Relaxed structures from a DFT study of interstitial H near the interface of amorphous HfO2 on amorphous InGa3Zn2O8

They can include metastable forms and reference structures, such as a clean host or a free molecule. Learned potentials proposed many of the starting structures, and made any amorphous part.

A periodic cell (Ga60HHf80In20O320Zn40, charge -1), relaxed in HSE06:
521
Lattice="11 11 0 -11 11 0 0 0 25.96" pbc="T T T"
Ga 0.87 4.883 0.175
Ga 0.839 15.826 0.155
O 0.632 1.372 0.393
O 0.77 12.396 0.457
Ga -9.201 9.387 0.56
Ga 1.82 9.402 0.575
O 4.509 5.747 0.716
O -6.759 11.001 0.659
O 4.358 10.994 0.692
O 4.502 16.738 0.717
O -0.72 5.911 0.945
O 0.428 8.204 0.865
O -7.571 8.466 0.872
O 3.466 8.461 0.907
O -0.69 16.89 0.909
O 0.426 19.176 0.873
H -0.622 10.948 1.024
Zn -6.253 12.923 0.987
Zn 4.807 12.898 1.018
In -1.246 2.465 1.11
In -1.212 13.374 1.185
O 7.761 9.948 1.272
O -3.42 9.965 1.259
O 1.822 5.558 1.647
O 1.816 16.508 1.632
O -3.833 5.839 1.718
Zn 7.339 11.835 1.693
Zn -3.788 11.877 1.66
O -3.823 16.876 1.696
Zn -4.014 7.936 1.786
Zn 7.064 7.986 1.767
In -1.184 20.801 1.814
In -1.4 9.758 1.924
O -9.923 10.412 1.961
Ga -6.531 9.801 2.098
Ga 4.515 9.793 2.127
O 1.584 10.433 2.055
Ga -9.585 12.319 2.14
O -4.805 13.686 2.104
O 6.263 13.656 2.14
Zn -5.29 15.591 2.096
Zn 5.684 15.575 2.093
Ga 1.52 12.291 2.199
O -7.846 13.045 2.192
Ga 0.538 17.8 2.243
Ga 0.533 6.84 2.258
O 3.243 13.066 2.262
O 0.605 3.054 2.4
In 3.488 6.765 2.432
O -2.101 7.785 2.399
O 0.605 13.974 2.445
In 3.464 17.745 2.414
O -2.008 18.791 2.356
Ga -2.104 5.679 2.549
O 9.364 11.871 2.474
Ga -2.095 16.741 2.523
O -2.038 3.778 2.58
O -1.911 14.895 2.557
Zn 2.606 3.856 2.72
Zn 2.571 14.856 2.728
O -2.141 12.276 2.827
O -5.834 8.072 2.851
O 5.242 8.072 2.85
O -5.245 11.073 2.947
O 5.866 11.09 2.955
O 1.781 7.888 3.129
O 1.771 18.882 3.091
O 4.209 4.923 3.364
O 4.203 15.913 3.376
O -0.395 5.859 3.533
O -7.648 10.193 3.512
Zn -3.293 13.87 3.496
Zn 7.575 13.926 3.603
O -0.371 16.893 3.559
Ga -9.472 9.671 3.734
O 3.608 10.125 3.729
Zn -6.925 12.04 3.74
Ga 1.759 9.696 3.775
Zn 4.181 12.054 3.754
Ga 0.02 15.09 3.831
Ga 0.125 4.116 3.868
O -0.975 9.727 4.02
O -0.696 20.652 3.959
O 1.127 11.712 4.144
O -9.823 11.778 4.101
O -2.792 6.051 4.342
O -2.778 17.093 4.309
Ga -4.292 10.65 4.443
Ga 6.766 10.647 4.468
In 10.096 11.802 4.505
In -1.946 18.989 4.51
O 1.857 4.323 4.573
In -2.078 8.01 4.569
In -1.009 11.805 4.633
O 1.81 15.291 4.551
Ga -5.659 7.838 4.714
Ga 5.423 7.878 4.712
O -4.048 8.868 4.729
O 7.082 8.887 4.702
O 3.483 6.887 4.903
O 3.439 17.864 4.886
O -0.746 2.983 5.035
O 8.046 11.944 4.968
O -4.303 14.564 4.968
O -0.79 13.99 5.08
O 6.631 14.563 5.107
Ga 3.46 5.03 5.159
O -7.35 13.152 5.206
Ga 3.386 16.013 5.16
O -2.993 11.623 5.322
O 3.695 13.034 5.277
Ga -3.746 16.183 5.52
Ga -3.787 5.198 5.575
O 1.565 9.239 5.582
O 1.574 20.255 5.572
O -5.114 6.431 5.731
O 5.924 6.429 5.694
O -5.442 11.279 5.77
O 5.852 11.25 5.951
In 1.912 12.317 6.014
In -9.088 12.394 5.989
Ga 2.749 7.999 6.142
Zn -5.8 13.886 6.057
Ga 2.69 18.964 6.123
Zn 5.08 13.946 6.191
O -6.513 8.634 6.359
O 4.568 8.668 6.365
O -1.319 7.95 6.503
O -1.308 18.974 6.483
O -0.195 0.366 6.575
Zn -0.017 9.377 6.718
O -0.13 11.398 6.665
Zn 0.004 20.368 6.696
Ga -0.573 3.435 6.797
O 4.146 4.507 6.81
Ga 7.425 12.097 6.758
Ga -0.461 14.498 6.809
O 4.055 15.551 6.843
Ga -6.403 10.348 7.001
Ga -3.89 11.658 6.971
Ga 4.733 10.369 7.083
O -0.411 16.267 7.221
O 1.046 2.712 7.33
O -3.049 5.184 7.291
O -0.457 5.182 7.27
O 1.191 13.803 7.269
O -3.03 16.189 7.253
Zn 5.672 7.209 7.394
Zn -5.347 7.255 7.413
O 3.025 11.009 7.36
O -8.046 11.063 7.36
O -4.632 13.262 7.536
O -1.908 2.361 7.59
Ga -1.855 6.6 7.626
O 6.321 13.322 7.58
Ga -1.854 17.62 7.599
O 2.059 7.398 7.724
O 2.027 18.441 7.74
O 8.294 10.782 7.798
O -1.656 13.516 7.816
O -2.576 10.75 7.973
O 7.397 7.638 8.245
O -5.023 10.478 8.217
Ga 9.893 11.682 8.193
Zn 0.924 5.89 8.297
O -3.6 7.616 8.27
Ga -1.071 11.792 8.257
Zn 0.933 16.905 8.324
O 5.776 10.402 8.582
In -3.266 14.577 8.641
In -3.323 3.61 8.691
Ga 4.247 4.671 8.719
O 0.456 9.747 8.688
O 0.411 20.811 8.675
Ga 7.438 9.415 8.845
Ga 4.197 15.671 8.772
O 4.554 6.64 8.883
O -6.454 6.673 8.896
Ga -3.474 9.373 8.884
Ga 2.213 10.34 8.881
Ga -8.81 10.363 8.889
Zn 1.768 2.679 9.034
Zn 1.781 13.658 9.017
O -0.797 6.875 9.237
Zn 5.477 12.513 9.178
Zn -5.57 12.663 9.166
O -7.232 13.9 9.164
O 3.785 13.872 9.165
O -0.798 17.9 9.237
Ga 2.87 18.414 9.444
Ga 2.863 7.381 9.451
O -7.484 9.221 9.507
O -4.954 15.618 9.514
O 2.372 5.455 9.603
O 3.462 9.172 9.578
O 6 15.642 9.556
O 2.383 16.472 9.614
Ga -0.236 8.672 10.037
O -9.059 11.787 9.979
O 1.959 11.785 9.952
O 9.896 12.003 10.031
Ga -0.277 19.688 10.009
O 8.942 9.325 10.12
O -1.083 11.987 10.129
O -3.837 13.057 10.097
O 7.169 13.062 10.105
In -4.674 6.645 10.164
In 6.339 6.63 10.165
O -2.014 9.258 10.201
O -4.593 8.915 10.422
O -2.141 4.163 10.459
O 6.419 8.834 10.475
O -2.137 15.161 10.488
O 1.362 7.799 10.628
O -6.214 11.669 10.649
O 1.388 18.879 10.6
Ga -1.46 5.872 10.703
Ga -6.179 9.87 10.746
Ga 4.856 9.872 10.679
Ga -1.449 16.869 10.697
O 1.129 3.15 10.777
O 4.836 11.689 10.777
O 1.127 14.148 10.76
Ga -2.713 11.936 11.028
Ga 8.302 11.94 11.011
Zn -10.538 11.434 11.123
O -2.889 6.847 11.189
Zn 0.525 11.446 11.164
In -7.695 12.989 11.207
In 3.334 13.001 11.189
O -2.86 17.86 11.176
Ga 1.85 4.819 11.395
Ga 1.849 15.8 11.415
Zn -3.747 14.487 11.561
Zn 7.26 14.48 11.583
O 3.525 4.002 11.719
O -0.025 5.319 11.698
Ga -3.063 8.81 11.696
Ga 7.945 8.809 11.668
O 3.544 15.023 11.695
O -0.012 16.338 11.691
O 5.106 6.653 11.85
O 0.076 20.591 11.846
O -5.895 6.688 11.855
O 0.153 9.608 11.878
In -0.703 3.139 12.045
In -0.722 14.129 12.011
O -3.356 10.686 12.21
O 7.691 10.689 12.204
O -6.491 9.354 12.43
O 4.507 9.354 12.389
Ga 4.729 5.049 12.526
Ga 1.157 8.03 12.509
O -2.648 13.091 12.52
O 8.383 13.095 12.504
Ga 4.738 16.071 12.515
Ga 1.139 19.039 12.492
O 0.012 1.278 12.818
O 2.116 6.304 12.83
O 0.019 12.311 12.849
O 2.114 17.339 12.824
O -8.142 11.949 12.933
O 2.832 11.962 12.915
O -4.78 15.099 12.977
O 6.217 15.111 12.979
Zn -5.299 8.027 13.215
Zn 5.695 8.042 13.178
O 1.316 14.753 13.329
O 1.263 3.7 13.364
O -0.4 7.403 13.402
O -3.405 8.245 13.376
O 7.598 8.252 13.359
O -0.406 18.41 13.406
Zn -0.583 10.42 13.473
Zn 10.388 10.407 13.467
Zn 3.457 10.228 13.628
Zn -7.562 10.21 13.669
O -1.302 4.205 13.802
O -1.266 15.178 13.806
Hf 0.256 5.513 13.871
Hf 0.252 16.523 13.866
Hf 1.581 1.925 14.111
O 2.125 8.604 14.068
Hf -3.575 11.801 14.095
Hf 7.425 11.793 14.087
Hf 1.606 12.983 14.091
O 2.099 19.624 14.062
O 4.305 5.239 14.371
O 4.297 16.258 14.357
Zn -2.063 7.469 14.53
Zn -2.077 18.478 14.525
Hf 3.188 6.916 14.718
O -2.063 10.68 14.718
O 8.931 10.672 14.731
O -5.259 13.017 14.72
O 5.748 13.013 14.709
Hf 3.167 17.928 14.711
O -6.092 7.94 14.974
O 4.934 7.926 14.964
Hf -5.269 15.006 15.049
Hf 5.705 15.003 15.045
O 0.524 10.746 15.079
O -10.472 10.773 15.058
O -4.882 10.609 15.274
O 6.134 10.606 15.268
O -2.503 13.124 15.343
O 8.491 13.124 15.329
O 1.661 5.676 15.366
O 1.657 16.681 15.365
O 3.299 10.589 15.524
O -7.954 13.448 15.5
O 3.078 13.468 15.492
O -3.699 5.042 15.583
O -0.929 5.943 15.608
O -7.719 10.588 15.55
O -3.676 16.042 15.593
O -0.925 16.938 15.608
O 0.432 2.158 15.773
Hf -1.887 4.089 15.793
O 0.461 13.152 15.761
Hf -1.868 15.083 15.804
O -3.048 7.893 16.142
Hf -1.034 11.833 16.104
Hf 9.948 11.838 16.109
Hf -6.399 11.982 16.117
Hf 4.62 11.974 16.116
Hf -9.445 9.446 16.177
Hf 1.586 9.439 16.16
O -3.032 18.889 16.154
Hf 6.171 8.845 16.426
Hf -4.84 8.852 16.434
O 2.725 7.666 16.604
O 2.702 18.68 16.602
O 0.001 8.095 16.708
O -0.012 19.091 16.719
O -0.053 4.103 17.039
O -5.593 14.933 17.034
O 5.402 14.927 17.03
O -0.045 15.089 17.043
Hf 0.672 6.185 17.075
Hf 0.668 17.179 17.081
Hf 1.827 2.976 17.155
Hf 1.846 13.97 17.154
O -5.523 7.172 17.548
O -0.909 10.368 17.497
O 10.111 10.374 17.507
O 5.495 7.168 17.551
O -5.065 12.196 17.614
O 5.961 12.192 17.613
O -2.568 4.264 17.7
Hf -1.871 8.481 17.733
O -2.554 15.253 17.716
Hf -4.164 5.605 17.802
Hf -4.151 16.595 17.811
Hf -1.869 19.48 17.756
O -1.478 1.828 17.879
O -6.068 9.694 17.923
O -3.526 9.675 17.899
O 4.944 9.694 17.904
O 7.486 9.675 17.905
O -8.861 10.088 17.905
O 2.149 10.079 17.901
O -1.458 12.809 17.884
O 3.508 12.848 17.878
O -7.516 12.863 17.89
O 2.164 4.816 18.006
O 2.168 15.813 18.002
Hf -7.326 8.062 18.442
Hf 3.696 8.064 18.439
O 1.036 1.769 18.565
O 1.071 12.765 18.559
O -2.766 6.833 18.661
O -2.761 17.822 18.681
Hf -5.735 13.826 18.81
Hf 5.282 13.818 18.805
Hf -0.951 3.644 18.891
O -0.25 5.754 18.9
Hf -0.937 14.617 18.904
O -0.249 16.731 18.91
O 1.665 7.502 18.982
O 1.649 18.49 18.985
Hf -4.62 10.92 19.203
Hf 6.415 10.923 19.217
Hf -0.947 11.386 19.259
Hf 10.083 11.427 19.252
Hf -8.345 11.494 19.33
Hf 2.674 11.486 19.318
O -4.918 15.736 19.426
O 6.061 15.748 19.41
O -0.866 8.427 19.53
O -0.87 19.4 19.551
O 3.833 6.426 19.659
O 3.82 17.424 19.657
O -4.101 13.079 19.798
O 6.917 13.079 19.805
Hf 1.776 5.615 19.919
Hf 1.769 16.596 19.916
O -6.392 11.928 19.986
O 4.631 11.917 19.979
O -7.752 9.401 20.09
O 3.275 9.408 20.08
O -2.672 10.785 20.099
O 8.376 10.792 20.105
O -2.163 4.516 20.234
O -10.229 10.762 20.172
O 0.765 10.768 20.182
O 0.714 3.902 20.316
O 0.729 14.866 20.324
O -2.135 15.493 20.275
Hf -1.547 6.494 20.431
O -1.12 13.045 20.447
O -6.823 14.437 20.433
O 4.178 14.417 20.421
O -1.144 2.083 20.464
Hf 0.972 8.752 20.491
Hf -1.546 17.471 20.451
Hf 0.955 19.749 20.511
O -4.901 9.732 20.908
O 6.151 9.738 20.916
O -8.663 12.613 21.133
O 2.368 12.568 21.142
Hf 4.728 5.319 21.187
Hf 4.725 16.302 21.166
O 0.409 6.798 21.258
O -2.975 7.663 21.292
Hf 7.618 14.247 21.288
Hf -3.427 14.256 21.284
O 0.401 17.76 21.265
O -2.935 18.666 21.323
Hf 0.562 13.248 21.535
Hf 0.539 2.315 21.552
O 2.65 5.594 21.739
O 2.649 16.565 21.733
Hf -2.968 9.612 21.781
Hf 8.115 9.614 21.794
Hf -6.654 9.032 21.872
Hf 4.381 9.05 21.87
O -0.802 9.444 21.912
O -0.711 20.443 21.931
O -4.375 4.889 21.958
O -5.741 7.158 21.998
O 5.283 7.179 22.002
Hf -6.811 13.011 22.004
Hf 4.221 12.992 21.998
O -4.376 15.911 21.975
O 2.292 8.438 22.117
O 2.278 19.405 22.13
O -1.868 5.7 22.417
O -6.796 10.959 22.518
O 4.258 10.962 22.534
O 6.235 13.143 22.505
O -4.797 13.152 22.501
O -1.879 16.701 22.504
O -2.304 2.836 22.95
Hf -3.781 6.646 22.917
O -2.304 13.775 22.899
O -6.777 14.976 22.893
O 4.24 14.955 22.882
Hf -3.772 17.675 22.957
O 0.453 3.494 23.141
Hf 1.642 6.782 23.071
O 0.488 14.428 23.126
Hf 1.618 17.734 23.062
O 0.415 0.953 23.239
O 0.381 11.902 23.261
O -3.892 8.668 23.436
O 7.157 8.726 23.442
O -2.443 10.778 23.428
O 8.683 10.746 23.458
Hf -0.455 10.127 23.696
Hf -0.312 21.145 23.732
Hf -1.324 15.31 23.836
Hf -1.378 4.427 23.892
O 0.39 8.249 23.985
O -6.754 8.93 24.016
O 4.27 8.929 24.01
O -7.86 12.718 24.01
O 3.19 12.712 24.009
O 0.376 19.196 23.975
O -5.224 5.938 24.446
O 3.105 6.372 24.395
Hf -3.895 13.197 24.405
Hf 7.116 13.204 24.413
O 3.091 17.33 24.385
O 0.32 5.808 24.488
O 5.785 5.976 24.46
O 0.285 16.766 24.476
Hf -7.099 10.875 24.556
Hf 3.96 10.865 24.58
Hf 1.251 2.211 24.671
O -2.482 6.481 24.672
O -4.956 11.322 24.697
O 6.117 11.314 24.697
Hf 1.295 13.128 24.682
Hf 4.149 4.495 24.78
Hf 4.135 15.452 24.765
O -2.569 17.723 24.753
O -3.013 14.994 24.939
O -9.108 10.31 24.952
O 1.994 10.357 25
O -2.995 3.935 25.062
Hf -3.586 9.877 25.106
Hf 7.518 9.926 25.114
Hf -6.407 7.434 25.328
O -1.602 9.241 25.259
Hf -0.801 7.371 25.367
Hf 4.625 7.47 25.36
O -5.592 14.002 25.369
O 5.414 13.991 25.401
O 2.312 14.819 25.439
Hf -0.805 18.36 25.371
O -1.382 20.429 25.45
O -0.337 3.541 25.543
O 2.327 3.843 25.464
O -0.358 14.459 25.544
Zn -3.809 5.505 25.806
Zn -3.773 16.517 25.797
O -4.72 8.292 25.929
O 8.244 12.334 25.899
O -2.774 12.39 25.92
O 6.274 8.411 25.95
